Relaxed structures: Pt(111) on MgTiO3(0001) (ilmenite structure)

The metal film is strained to fit the substrate, and the learned potential PET-MAD placed it. DFT then relaxed the substrate's upper half and the film's two nearest planes, with the rest of the film rigid.

The substrate's slab alone (16 Mg, 48 O and 16 Ti atoms), relaxed in r2SCAN+rVV10:
80
Lattice="10.0866 0 0 5.0433 8.7353 0 0 0 27.9592" pbc="T T F"
Mg 2.519 1.453 5.5
Mg 7.562 1.453 5.5
Mg 5.041 5.821 5.5
Mg 10.084 5.821 5.5
O 5.7 1.501 5.789
O 10.744 1.501 5.789
O 3.491 3.042 5.79
O 8.534 3.042 5.79
O 5.932 4.185 5.789
O 10.975 4.185 5.789
O 8.222 5.869 5.789
O 13.265 5.869 5.789
O 6.013 7.41 5.79
O 11.056 7.41 5.79
O 8.453 8.553 5.789
O 13.497 8.553 5.789
Ti 2.52 4.366 6.62
Ti 7.563 4.366 6.62
Ti 5.041 8.733 6.62
Ti 10.085 8.733 6.62
Ti 5.042 2.91 7.114
Ti 10.085 2.91 7.114
Ti 7.563 7.278 7.114
Ti 12.607 7.278 7.114
O 4.322 1.392 7.987
O 9.365 1.392 7.987
O 6.716 3.046 7.987
O 11.76 3.046 7.987
O 4.088 4.293 7.987
O 9.131 4.293 7.987
O 6.844 5.76 7.987
O 11.887 5.76 7.987
O 9.238 7.413 7.987
O 14.281 7.413 7.987
O 6.609 8.661 7.987
O 11.653 8.661 7.987
Mg 2.522 1.456 8.915
Mg 7.565 1.456 8.915
Mg 5.043 5.824 8.915
Mg 10.086 5.824 8.915
Mg 0 0 9.463
Mg 5.043 0 9.463
Mg 2.522 4.368 9.471
Mg 7.565 4.368 9.463
O 3.249 0.062 10.419
O 8.293 0.063 10.419
O 0.951 1.526 10.418
O 5.994 1.522 10.42
O 3.37 2.774 10.409
O 8.408 2.783 10.419
O 5.768 4.43 10.417
O 10.803 4.431 10.409
O 3.478 5.9 10.409
O 8.515 5.892 10.419
O 10.932 7.149 10.418
O 5.888 7.151 10.419
Ti 5.041 2.912 11.289
Ti 10.088 2.915 11.289
Ti 7.565 7.28 11.292
Ti 12.61 7.278 11.289
Ti 2.523 1.461 11.784
Ti 7.565 1.457 11.788
Ti 5.039 5.823 11.784
Ti 10.091 5.821 11.784
O 4.152 1.642 12.615
O 9.197 1.64 12.612
O 6.591 2.779 12.612
O 11.64 2.787 12.608
O 4.376 4.321 12.609
O 9.432 4.32 12.614
O 6.671 6.006 12.611
O 11.723 5.998 12.609
O 9.116 7.143 12.611
O 14.155 7.144 12.614
O 6.91 8.692 12.612
O 11.951 8.687 12.612
Mg 0.001 0 12.866
Mg 5.043 0.002 12.866
Mg 7.568 4.369 12.867
Mg 2.522 4.368 12.959

The substrate's slab alone (16 Mg, 48 O and 16 Ti atoms), relaxed in r2SCAN+rVV10:
80
Lattice="10.0866 0 0 5.0433 8.7353 0 0 0 27.9592" pbc="T T F"
Mg 2.519 1.453 5.5
Mg 7.562 1.453 5.5
Mg 5.041 5.821 5.5
Mg 10.084 5.821 5.5
O 5.7 1.501 5.789
O 10.744 1.501 5.789
O 3.491 3.042 5.79
O 8.534 3.042 5.79
O 5.932 4.185 5.789
O 10.975 4.185 5.789
O 8.222 5.869 5.789
O 13.265 5.869 5.789
O 6.013 7.41 5.79
O 11.056 7.41 5.79
O 8.453 8.553 5.789
O 13.497 8.553 5.789
Ti 2.52 4.366 6.62
Ti 7.563 4.366 6.62
Ti 5.041 8.733 6.62
Ti 10.085 8.733 6.62
Ti 5.042 2.91 7.114
Ti 10.085 2.91 7.114
Ti 7.563 7.278 7.114
Ti 12.607 7.278 7.114
O 4.322 1.392 7.987
O 9.365 1.392 7.987
O 6.716 3.046 7.987
O 11.76 3.046 7.987
O 4.088 4.293 7.987
O 9.131 4.293 7.987
O 6.844 5.76 7.987
O 11.887 5.76 7.987
O 9.238 7.413 7.987
O 14.281 7.413 7.987
O 6.609 8.661 7.987
O 11.653 8.661 7.987
Mg 2.522 1.456 8.915
Mg 7.565 1.456 8.915
Mg 5.043 5.824 8.915
Mg 10.086 5.824 8.915
Mg -0.001 0 9.464
Mg 5.043 0 9.464
Mg 2.521 4.367 9.464
Mg 7.564 4.367 9.464
O 3.244 0.061 10.415
O 8.287 0.061 10.415
O 0.952 1.526 10.415
O 5.995 1.526 10.414
O 3.366 2.779 10.414
O 8.41 2.779 10.414
O 5.766 4.429 10.415
O 10.809 4.429 10.415
O 3.474 5.894 10.414
O 8.517 5.894 10.414
O 5.888 7.146 10.414
O 10.931 7.146 10.414
Ti 5.042 2.911 11.287
Ti 10.086 2.911 11.287
Ti 7.564 7.279 11.287
Ti 12.607 7.279 11.287
Ti 2.52 1.455 11.784
Ti 7.564 1.455 11.784
Ti 5.042 5.823 11.784
Ti 10.085 5.823 11.784
O 4.152 1.636 12.611
O 9.195 1.636 12.611
O 6.591 2.777 12.611
O 11.635 2.777 12.611
O 4.383 4.32 12.611
O 9.426 4.32 12.611
O 6.673 6.004 12.611
O 11.717 6.004 12.611
O 9.113 7.145 12.611
O 14.156 7.145 12.611
O 6.905 8.687 12.611
O 11.948 8.687 12.611
Mg -0.001 -0.001 12.899
Mg 5.042 -0.001 12.899
Mg 2.52 4.367 12.899
Mg 7.564 4.367 12.899

The strained film alone (52 Pt atoms), relaxed in r2SCAN+rVV10:
52
Lattice="10.0866 0 0 5.0433 8.7353 0 0 0 27.9592" pbc="T T F"
Pt 2.049 0.324 15.174
Pt 4.764 0.996 15.174
Pt 7.48 1.668 15.174
Pt 10.195 2.34 15.174
Pt 2.825 3.012 15.174
Pt 5.54 3.684 15.174
Pt 8.256 4.356 15.174
Pt 10.971 5.028 15.174
Pt 3.6 5.7 15.174
Pt 6.316 6.372 15.174
Pt 9.032 7.044 15.174
Pt 11.747 7.716 15.174
Pt 14.463 8.387 15.174
Pt 6.317 0.55 17.43
Pt 9.033 1.222 17.43
Pt 1.662 1.894 17.43
Pt 4.378 2.566 17.43
Pt 7.093 3.238 17.43
Pt 9.809 3.91 17.43
Pt 12.525 4.582 17.43
Pt 5.154 5.254 17.43
Pt 7.869 5.926 17.43
Pt 10.585 6.598 17.43
Pt 13.3 7.27 17.43
Pt 5.93 7.942 17.43
Pt 8.645 8.614 17.43
Pt 7.871 0.105 19.648
Pt 0.501 0.777 19.648
Pt 3.216 1.449 19.648
Pt 5.932 2.121 19.648
Pt 8.647 2.793 19.648
Pt 11.363 3.465 19.648
Pt 3.992 4.136 19.648
Pt 6.708 4.808 19.648
Pt 9.423 5.48 19.648
Pt 12.139 6.152 19.648
Pt 4.768 6.824 19.648
Pt 7.484 7.496 19.648
Pt 10.199 8.168 19.648
Pt 2.052 0.329 21.915
Pt 4.768 1.001 21.915
Pt 7.483 1.673 21.915
Pt 10.199 2.345 21.915
Pt 2.828 3.017 21.915
Pt 5.544 3.688 21.915
Pt 8.259 4.36 21.915
Pt 10.975 5.032 21.915
Pt 3.604 5.704 21.915
Pt 6.32 6.376 21.915
Pt 9.035 7.048 21.915
Pt 11.751 7.72 21.915
Pt 14.466 8.392 21.915
